Relaxed structures: RbScGaF7

A uniaxial stress strained RbScGaF7 along [001]. Positive strain is tensile. Indices refer to the conventional cell of the ordered crystal (Amm2). The atoms and the rest of the lattice relaxed, so that the only stress is the imposed one.

RbScGaF7 (Amm2), relaxed in HSE06 (VASP):
{"group": "Amm2", "cell": {"a": 3.985, "b": 6.372, "c": 10.758}, "sites": [["F", "2a", 0, 0, 0.3015], ["F", "2a", 0, 0, 0.6959], ["F", "2b", 0.5, 0, 0.5051], ["F", "4e", 0.5, 0.184, 0.8498], ["F", "4e", 0.5, 0.2003, 0.1485], ["Ga", "2b", 0.5, 0, 0.6899], ["Rb", "2a", 0, 0, 0.9997], ["Sc", "2b", 0.5, 0, 0.3113]]}

RbScGaF7 (Amm2), -2.4% uniaxial strain along [001], relaxed in HSE06 (VASP):
{"group": "Amm2", "cell": {"a": 4.0, "b": 6.415, "c": 10.501}, "sites": [["F", "2a", 0, 0, 0.3017], ["F", "2a", 0, 0, 0.6972], ["F", "2b", 0.5, 0, 0.5058], ["F", "4e", 0.5, 0.1838, 0.851], ["F", "4e", 0.5, 0.1989, 0.1463], ["Ga", "2b", 0.5, 0, 0.6919], ["Rb", "2a", 0, 0, 0.9995], ["Sc", "2b", 0.5, 0, 0.3094]]}

RbScGaF7 (Amm2), -2.4% uniaxial strain along [001], relaxed in PBEsol (VASP):
{"group": "Amm2", "cell": {"a": 3.99, "b": 6.4, "c": 10.381}, "sites": [["F", "2a", 0, 0, 0.3002], ["F", "2a", 0, 0, 0.6984], ["F", "2b", 0.5, 0, 0.5054], ["F", "4e", 0.5, 0.184, 0.8527], ["F", "4e", 0.5, 0.1971, 0.1449], ["Ga", "2b", 0.5, 0, 0.6931], ["Rb", "2a", 0, 0, 0.9996], ["Sc", "2b", 0.5, 0, 0.3084]]}

RbScGaF7 (Amm2), -2.4% uniaxial strain along [001], relaxed in r2SCAN (VASP):
{"group": "Amm2", "cell": {"a": 3.994, "b": 6.403, "c": 10.397}, "sites": [["F", "2a", 0, 0, 0.2998], ["F", "2a", 0, 0, 0.6983], ["F", "2b", 0.5, 0, 0.506], ["F", "4e", 0.5, 0.1833, 0.8522], ["F", "4e", 0.5, 0.1986, 0.145], ["Ga", "2b", 0.5, 0, 0.693], ["Rb", "2a", 0, 0, 0.9999], ["Sc", "2b", 0.5, 0, 0.3086]]}

RbScGaF7 (Amm2), -1.2% uniaxial strain along [001], relaxed in HSE06 (VASP):
{"group": "Amm2", "cell": {"a": 3.992, "b": 6.392, "c": 10.631}, "sites": [["F", "2a", 0, 0, 0.3015], ["F", "2a", 0, 0, 0.6966], ["F", "2b", 0.5, 0, 0.5054], ["F", "4e", 0.5, 0.1839, 0.8504], ["F", "4e", 0.5, 0.1996, 0.1474], ["Ga", "2b", 0.5, 0, 0.6909], ["Rb", "2a", 0, 0, 0.9996], ["Sc", "2b", 0.5, 0, 0.3104]]}

RbScGaF7 (Amm2), -1.2% uniaxial strain along [001], relaxed in PBEsol (VASP):
{"group": "Amm2", "cell": {"a": 3.982, "b": 6.376, "c": 10.509}, "sites": [["F", "2a", 0, 0, 0.3], ["F", "2a", 0, 0, 0.6977], ["F", "2b", 0.5, 0, 0.505], ["F", "4e", 0.5, 0.184, 0.852], ["F", "4e", 0.5, 0.1976, 0.146], ["Ga", "2b", 0.5, 0, 0.6921], ["Rb", "2a", 0, 0, 0.9997], ["Sc", "2b", 0.5, 0, 0.3094]]}

RbScGaF7 (Amm2), -1.2% uniaxial strain along [001], relaxed in r2SCAN (VASP):
{"group": "Amm2", "cell": {"a": 3.985, "b": 6.381, "c": 10.524}, "sites": [["F", "2a", 0, 0, 0.2996], ["F", "2a", 0, 0, 0.6977], ["F", "2b", 0.5, 0, 0.5057], ["F", "4e", 0.5, 0.1833, 0.8515], ["F", "4e", 0.5, 0.199, 0.1462], ["Ga", "2b", 0.5, 0, 0.692], ["Rb", "2a", 0, 0, 0.0001], ["Sc", "2b", 0.5, 0, 0.3096]]}

RbScGaF7 (Amm2), +1.2% uniaxial strain along [001], relaxed in HSE06 (VASP):
{"group": "Amm2", "cell": {"a": 3.977, "b": 6.353, "c": 10.889}, "sites": [["F", "2a", 0, 0, 0.3013], ["F", "2a", 0, 0, 0.6952], ["F", "2b", 0.5, 0, 0.5047], ["F", "4e", 0.5, 0.1841, 0.8493], ["F", "4e", 0.5, 0.2009, 0.1495], ["Ga", "2b", 0.5, 0, 0.689], ["Rb", "2a", 0, 0, 0.9998], ["Sc", "2b", 0.5, 0, 0.3123]]}

RbScGaF7 (Amm2), +1.2% uniaxial strain along [001], relaxed in PBEsol (VASP):
{"group": "Amm2", "cell": {"a": 3.967, "b": 6.333, "c": 10.764}, "sites": [["F", "2a", 0, 0, 0.2996], ["F", "2a", 0, 0, 0.6964], ["F", "2b", 0.5, 0, 0.5043], ["F", "4e", 0.5, 0.184, 0.8508], ["F", "4e", 0.5, 0.1987, 0.1482], ["Ga", "2b", 0.5, 0, 0.6903], ["Rb", "2a", 0, 0, 0], ["Sc", "2b", 0.5, 0, 0.3113]]}

RbScGaF7 (Amm2), +1.2% uniaxial strain along [001], relaxed in r2SCAN (VASP):
{"group": "Amm2", "cell": {"a": 3.97, "b": 6.341, "c": 10.78}, "sites": [["F", "2a", 0, 0, 0.2988], ["F", "2a", 0, 0, 0.6966], ["F", "2b", 0.5, 0, 0.5051], ["F", "4e", 0.5, 0.1834, 0.8503], ["F", "4e", 0.5, 0.1999, 0.1483], ["Ga", "2b", 0.5, 0, 0.6905], ["Rb", "2a", 0, 0, 0.0004], ["Sc", "2b", 0.5, 0, 0.3114]]}

RbScGaF7 (Amm2), +2.4% uniaxial strain along [001], relaxed in HSE06 (VASP):
{"group": "Amm2", "cell": {"a": 3.97, "b": 6.336, "c": 11.018}, "sites": [["F", "2a", 0, 0, 0.3054], ["F", "2a", 0, 0, 0.6989], ["F", "2b", 0.5, 0, 0.4957], ["F", "4e", 0.5, 0.1843, 0.1512], ["F", "4e", 0.5, 0.2016, 0.8495], ["Ga", "2b", 0.5, 0, 0.3118], ["Rb", "2a", 0, 0, 0], ["Sc", "2b", 0.5, 0, 0.6867]]}

RbScGaF7 (Amm2), +2.4% uniaxial strain along [001], relaxed in PBEsol (VASP):
{"group": "Amm2", "cell": {"a": 3.96, "b": 6.316, "c": 10.892}, "sites": [["F", "2a", 0, 0, 0.2994], ["F", "2a", 0, 0, 0.6958], ["F", "2b", 0.5, 0, 0.5039], ["F", "4e", 0.5, 0.1841, 0.8502], ["F", "4e", 0.5, 0.1992, 0.1493], ["Ga", "2b", 0.5, 0, 0.6895], ["Rb", "2a", 0, 0, 0.0002], ["Sc", "2b", 0.5, 0, 0.3122]]}

RbScGaF7 (Amm2), +2.4% uniaxial strain along [001], relaxed in r2SCAN (VASP):
{"group": "Amm2", "cell": {"a": 3.962, "b": 6.324, "c": 10.908}, "sites": [["F", "2a", 0, 0, 0.2983], ["F", "2a", 0, 0, 0.696], ["F", "2b", 0.5, 0, 0.5048], ["F", "4e", 0.5, 0.1834, 0.8497], ["F", "4e", 0.5, 0.2004, 0.1494], ["Ga", "2b", 0.5, 0, 0.6898], ["Rb", "2a", 0, 0, 0.0006], ["Sc", "2b", 0.5, 0, 0.3123]]}

RbScGaF7 (Amm2), +2.4% uniaxial strain along [001], other dimensions held, relaxed in HSE06 (VASP):
{"group": "Amm2", "cell": {"a": 3.985, "b": 6.371, "c": 11.018}, "sites": [["F", "2a", 0, 0, 0.3017], ["F", "2a", 0, 0, 0.6946], ["F", "2b", 0.5, 0, 0.5044], ["F", "4e", 0.5, 0.1846, 0.8486], ["F", "4e", 0.5, 0.202, 0.1505], ["Ga", "2b", 0.5, 0, 0.6883], ["Rb", "2a", 0, 0, 0.9997], ["Sc", "2b", 0.5, 0, 0.3131]]}

RbScGaF7 (Amm2), +2.4% uniaxial strain along [001], other dimensions held, relaxed in PBEsol (VASP):
{"group": "Amm2", "cell": {"a": 3.975, "b": 6.353, "c": 10.892}, "sites": [["F", "2a", 0, 0, 0.3002], ["F", "2a", 0, 0, 0.6958], ["F", "2b", 0.5, 0, 0.504], ["F", "4e", 0.5, 0.1843, 0.85], ["F", "4e", 0.5, 0.1995, 0.1493], ["Ga", "2b", 0.5, 0, 0.6896], ["Rb", "2a", 0, 0, 0.9999], ["Sc", "2b", 0.5, 0, 0.312]]}

RbScGaF7 (Amm2), +2.4% uniaxial strain along [001], other dimensions held, relaxed in r2SCAN (VASP):
{"group": "Amm2", "cell": {"a": 3.978, "b": 6.36, "c": 10.908}, "sites": [["F", "2a", 0, 0, 0.299], ["F", "2a", 0, 0, 0.696], ["F", "2b", 0.5, 0, 0.5049], ["F", "4e", 0.5, 0.1836, 0.8494], ["F", "4e", 0.5, 0.2008, 0.1494], ["Ga", "2b", 0.5, 0, 0.69], ["Rb", "2a", 0, 0, 0.0003], ["Sc", "2b", 0.5, 0, 0.3121]]}
